Relaxed surfaces of In2Ge2O7 (C2/m)

Miller indices refer to the conventional cell with roughly a = 6.6 Å, b = 8.8 Å, c = 4.9 Å, beta = 102.5°. A slab's termination, or an adsorbate's site, needn't be the most stable one. Unless it was free, the lattice is the bulk crystal's, which may come from another functional.

A (110) slab (4 Ge, 4 In and 14 O atoms), relaxed in r2SCAN+rVV10:
22
Lattice="4.931 0 0 0.7121 5.4728 0 0 0 23.873" pbc="T T F"
O 2.257 1.953 7.057
O 4.739 4.916 7.359
In 0.821 3.197 7.87
Ge 3.202 0.834 8.038
O 4.379 1.89 8.875
O 2.014 0.29 9.216
O 1.494 3.339 9.848
Ge 2.425 4.662 10.527
In 4.959 2.135 10.934
O 3.858 4.005 11.257
O 0.769 0.217 11.592
O 3.45 1.353 12.281
O 1.073 3.037 12.616
In 4.903 4.907 12.939
Ge 2.506 2.38 13.346
O 3.437 3.703 14.025
O 2.205 1.28 14.657
O 5.483 5.152 14.998
Ge 1.017 0.735 15.835
In 4.11 3.845 16.003
O 5.123 2.127 16.514
O 2.674 5.089 16.816

A (111) slab (8 Ge, 8 In and 28 O atoms), relaxed in r2SCAN+rVV10:
44
Lattice="5.519 0 0 0.8283 7.8173 0 0 0 26.5585" pbc="T T F"
O 4.019 1.177 7.275
O 3.838 4.745 7.639
O 1.395 6.355 7.655
In 4.972 3.046 7.981
Ge 5.86 7.694 8.084
O 1.411 3.521 8.267
Ge 2.327 5.011 8.467
O 0.535 1.116 8.766
In 2.51 1.23 9.007
O 4.541 7.231 9.13
O 3.764 2.722 9.695
O 2.511 5.381 10.207
O 2.249 0.554 11.058
In 4.22 6.514 11.058
O 5.186 4.592 11.24
Ge 4.283 3.085 11.314
O 5.506 1.992 11.79
O 6.081 6.961 11.971
Ge 0.838 0.497 12.097
In 1.545 4.902 12.142
O 2.955 3.219 12.421
O 2.978 6.356 12.792
O 1.269 0.898 13.767
O 1.292 4.035 14.137
In 2.702 2.351 14.417
Ge 3.409 6.756 14.462
O 3.684 0.293 14.587
O 4.26 5.262 14.768
Ge 5.482 4.169 15.244
O 4.58 2.662 15.318
In 5.545 0.74 15.501
O 1.998 6.7 15.501
O 1.736 1.873 16.352
O 0.483 4.532 16.863
O 5.224 0.023 17.428
In 1.737 6.024 17.552
O 3.711 6.138 17.793
Ge 1.92 2.243 18.091
O 2.835 3.733 18.291
Ge 4.733 7.377 18.475
In 4.793 4.208 18.577
O 2.851 0.899 18.904
O 0.408 2.509 18.919
O 5.746 6.077 19.283

A (110) slab (6 Ge, 6 In and 21 O atoms), relaxed in r2SCAN+rVV10 with the first 15 atoms held:
33
Lattice="4.931 0 0 0.7121 5.4728 0 0 0 29.116" pbc="T T F"
O 0.709 0.231 11.45
O 3.719 3.876 11.46
O 3.51 1.339 12.423
O 1.212 3.166 12.413
In 4.931 4.886 12.952
Ge 2.54 2.486 13.327
O 3.51 3.681 14.167
O 1.753 1.57 14.558
O 0.709 4.93 14.949
Ge 0.967 0.653 15.789
In 4.219 3.726 16.164
O 4.928 1.8 16.693
O 3.007 5.445 16.703
O 2.798 2.908 17.666
O 5.431 4.736 17.656
O 2.297 1.813 7.027
O 4.848 4.853 7.271
In 0.886 3.109 7.793
Ge 3.294 0.735 8.001
O 4.439 1.838 8.824
O 2.239 0.164 9.272
O 1.482 3.314 9.774
Ge 2.405 4.588 10.54
In 4.942 2.139 10.91
In 3.496 1 18.206
Ge 1.814 4.023 18.576
O 2.737 5.297 19.342
O 1.268 2.975 19.844
O 3.999 1.301 20.292
Ge 5.144 2.404 21.115
In 2.621 0.031 21.323
O 4.302 3.759 21.845
O 1.209 1.326 22.089
